Relaxed structures: Fm-3m NbN(100) on Fm-3m BaS(100)

9 cells of NbN(100) on 4 of BaS(100), with [01-1] along [011]; the film is strained by −3.3% and −3.3% in the plane and +1.4% along its normal. The learned potential PET-MAD placed the film on the substrate, for up to three pairs of terminations. DFT then relaxed up to 6 Å on each side of the interface, with the rest of the substrate held and the rest of the film rigid, and the same atoms of each slab alone.

The interface (24 Ba, 54 N, 54 Nb and 24 S atoms), relaxed in r2SCAN+rVV10:
156
Lattice="9.034 0 0 0 9.034 0 0 0 44.8" pbc="T T F"
S 0.002 0.002 7.259
S 4.519 0.002 7.259
Ba 2.262 2.259 7.252
Ba 6.779 2.259 7.252
S 0.002 4.519 7.259
S 4.519 4.519 7.259
Ba 2.262 6.776 7.252
Ba 6.779 6.776 7.252
Ba 0.004 0.004 10.393
Ba 4.521 0.004 10.393
S 2.26 2.264 10.384
S 6.777 2.264 10.384
Ba 0.004 4.521 10.393
Ba 4.521 4.521 10.393
S 2.26 6.781 10.384
S 6.777 6.781 10.384
S 0 0 13.601
S 4.517 0 13.601
Ba 2.259 2.259 13.601
Ba 6.775 2.259 13.601
S 0 4.517 13.601
S 4.517 4.517 13.601
Ba 2.259 6.775 13.601
Ba 6.775 6.775 13.601
Ba 0 0 16.795
Ba 4.517 0 16.795
S 2.259 2.259 16.795
S 6.775 2.259 16.795
Ba 0 4.517 16.795
Ba 4.517 4.517 16.795
S 2.259 6.775 16.795
S 6.775 6.775 16.795
S 4.515 4.529 19.927
S 4.517 0.008 19.974
S 9.028 0.022 20.044
Ba 2.264 2.27 19.998
Ba 6.766 2.271 19.999
S 9.03 4.516 20.013
Ba 2.252 6.784 20.001
Ba 6.777 6.782 20.005
Ba 4.514 0.014 23.132
Ba 4.51 4.543 23.065
Ba 9.028 0.039 23.196
S 2.333 2.298 23.184
S 6.696 2.304 23.185
Ba 9.031 4.52 23.184
S 2.268 6.78 23.177
S 6.754 6.768 23.204
N 4.593 4.038 25.832
N 4.592 0.979 25.881
N 7.644 0.969 26.013
N 1.551 4.054 25.983
N 7.645 4.052 25.951
N 1.555 0.971 26.058
Nb 3.053 2.51 26.148
Nb 6.139 2.502 26.109
N 4.592 7.046 26.146
N 7.629 7.044 26.348
Nb 0.082 2.516 26.38
Nb 3.077 5.529 26.393
Nb 6.115 5.532 26.359
N 1.566 7.045 26.383
Nb 6.106 8.55 26.457
Nb 3.087 8.555 26.481
Nb 0.076 5.506 26.55
Nb 0.076 8.576 26.601
Nb 4.596 4.025 28.2
Nb 4.596 1.026 28.25
N 6.098 2.523 28.318
Nb 1.595 4.027 28.337
Nb 7.595 4.029 28.313
Nb 1.591 1.006 28.391
Nb 7.599 1.014 28.363
N 3.092 2.522 28.351
Nb 4.594 7.033 28.412
N 0.08 2.524 28.523
Nb 1.58 7.034 28.541
Nb 7.617 7.033 28.524
N 3.1 5.534 28.602
N 6.092 5.537 28.573
N 6.091 8.534 28.647
N 0.08 5.53 28.731
N 3.103 8.534 28.673
N 0.078 8.533 28.784
N 4.599 1.086 30.423
N 4.599 3.981 30.379
N 7.583 1.083 30.538
N 1.605 3.978 30.53
N 7.581 3.979 30.49
N 1.602 1.079 30.589
N 4.601 7.033 30.876
N 1.595 7.037 30.982
N 7.589 7.034 30.956
Nb 0.064 2.538 31.087
Nb 3.137 2.54 31.083
Nb 6.068 2.539 31.079
Nb 0.066 5.403 31.094
Nb 3.129 5.409 31.086
Nb 6.073 5.408 31.083
Nb 0.059 8.671 31.104
Nb 3.137 8.67 31.086
Nb 6.07 8.672 31.08
Nb 1.583 1.012 33.229
Nb 4.595 1.012 33.229
Nb 7.606 1.012 33.229
N 0.078 2.518 33.229
N 3.089 2.518 33.229
N 6.101 2.518 33.229
Nb 1.583 4.023 33.229
Nb 4.595 4.023 33.229
Nb 7.606 4.023 33.229
N 0.078 5.529 33.229
N 3.089 5.529 33.229
N 6.101 5.529 33.229
Nb 1.583 7.034 33.229
Nb 4.595 7.034 33.229
Nb 7.606 7.034 33.229
N 0.078 8.54 33.229
N 3.089 8.54 33.229
N 6.101 8.54 33.229
N 1.584 1.011 35.41
N 4.596 1.011 35.41
N 7.607 1.011 35.41
N 1.584 4.022 35.41
N 4.596 4.022 35.41
N 7.607 4.022 35.41
N 1.584 7.034 35.41
N 4.596 7.034 35.41
N 7.607 7.034 35.41
Nb 0.078 2.517 35.642
Nb 3.089 2.517 35.642
Nb 6.101 2.517 35.642
Nb 0.078 5.528 35.642
Nb 3.089 5.528 35.642
Nb 6.101 5.528 35.642
Nb 0.078 8.54 35.642
Nb 3.089 8.54 35.642
Nb 6.101 8.54 35.642
Nb 1.59 1.004 37.58
Nb 4.601 1.004 37.58
Nb 7.613 1.004 37.58
Nb 1.59 4.016 37.58
Nb 4.601 4.016 37.58
Nb 7.613 4.016 37.58
Nb 1.59 7.027 37.58
Nb 4.601 7.027 37.58
Nb 7.613 7.027 37.58
N 0.085 2.511 37.889
N 3.096 2.511 37.889
N 6.107 2.511 37.889
N 0.085 5.523 37.889
N 3.096 5.523 37.889
N 6.107 5.523 37.889
N 0.085 8.534 37.889
N 3.096 8.534 37.889
N 6.107 8.534 37.889

The strained slab of Fm-3m NbN(100) alone (54 N and 54 Nb atoms), relaxed in r2SCAN+rVV10:
108
Lattice="9.034 0 0 0 9.034 0 0 0 25.6" pbc="T T F"
N 1.512 1.482 6.773
N 4.523 1.483 6.768
N 7.536 1.483 6.772
N 1.512 4.494 6.769
N 4.525 4.494 6.771
N 7.535 4.493 6.773
N 1.513 7.506 6.771
N 4.523 7.505 6.772
N 7.534 7.505 6.768
Nb 0.008 2.989 7.14
Nb 3.018 2.989 7.14
Nb 6.028 2.987 7.14
Nb 0.007 6 7.14
Nb 3.017 5.998 7.139
Nb 6.03 6 7.139
Nb 0.006 9.01 7.14
Nb 3.019 9.012 7.139
Nb 6.03 9.011 7.139
Nb 1.512 1.482 9.098
Nb 4.524 1.481 9.095
Nb 7.536 1.484 9.097
Nb 1.513 4.493 9.095
Nb 4.525 4.496 9.097
Nb 7.534 4.493 9.098
Nb 1.514 7.507 9.097
Nb 4.523 7.505 9.098
Nb 7.535 7.504 9.095
N 0.008 2.989 9.315
N 3.019 2.988 9.315
N 6.029 2.987 9.315
N 0.007 6 9.315
N 3.017 5.999 9.315
N 6.03 6 9.315
N 0.006 9.01 9.315
N 3.019 9.011 9.314
N 6.03 9.011 9.315
N 4.522 1.482 11.345
N 1.51 4.494 11.345
N 4.527 4.495 11.35
N 7.533 7.505 11.343
N 1.512 1.48 11.355
N 7.538 1.484 11.352
N 7.535 4.492 11.356
N 1.516 7.506 11.351
N 4.523 7.503 11.354
Nb 0.011 2.989 11.804
Nb 3.018 2.992 11.801
Nb 6.027 2.983 11.803
Nb 0.006 6.004 11.801
Nb 3.017 5.993 11.803
Nb 6.033 6.001 11.804
Nb 0.004 9.004 11.803
Nb 3.022 9.013 11.804
Nb 6.029 9.014 11.801
Nb 1.514 1.481 13.927
Nb 4.525 1.481 13.927
Nb 7.536 1.481 13.927
N 0.008 2.987 13.927
N 3.019 2.987 13.927
N 6.031 2.987 13.927
Nb 1.514 4.493 13.927
Nb 4.525 4.493 13.927
Nb 7.536 4.493 13.927
N 0.008 5.998 13.927
N 3.019 5.998 13.927
N 6.031 5.998 13.927
Nb 1.514 7.504 13.927
Nb 4.525 7.504 13.927
Nb 7.536 7.504 13.927
N 0.008 9.01 13.927
N 3.019 9.01 13.927
N 6.031 9.01 13.927
N 1.515 1.48 16.108
N 4.526 1.48 16.108
N 7.537 1.48 16.108
N 1.515 4.492 16.108
N 4.526 4.492 16.108
N 7.537 4.492 16.108
N 1.515 7.503 16.108
N 4.526 7.503 16.108
N 7.537 7.503 16.108
Nb 0.008 2.986 16.34
Nb 3.02 2.986 16.34
Nb 6.031 2.986 16.34
Nb 0.008 5.998 16.34
Nb 3.02 5.998 16.34
Nb 6.031 5.998 16.34
Nb 0.008 9.009 16.34
Nb 3.02 9.009 16.34
Nb 6.031 9.009 16.34
Nb 1.52 1.474 18.278
Nb 4.531 1.474 18.278
Nb 7.543 1.474 18.278
Nb 1.52 4.485 18.278
Nb 4.531 4.485 18.278
Nb 7.543 4.485 18.278
Nb 1.52 7.496 18.278
Nb 4.531 7.496 18.278
Nb 7.543 7.496 18.278
N 0.015 2.981 18.587
N 3.026 2.981 18.587
N 6.038 2.981 18.587
N 0.015 5.992 18.587
N 3.026 5.992 18.587
N 6.038 5.992 18.587
N 0.015 9.004 18.587
N 3.026 9.004 18.587
N 6.038 9.004 18.587
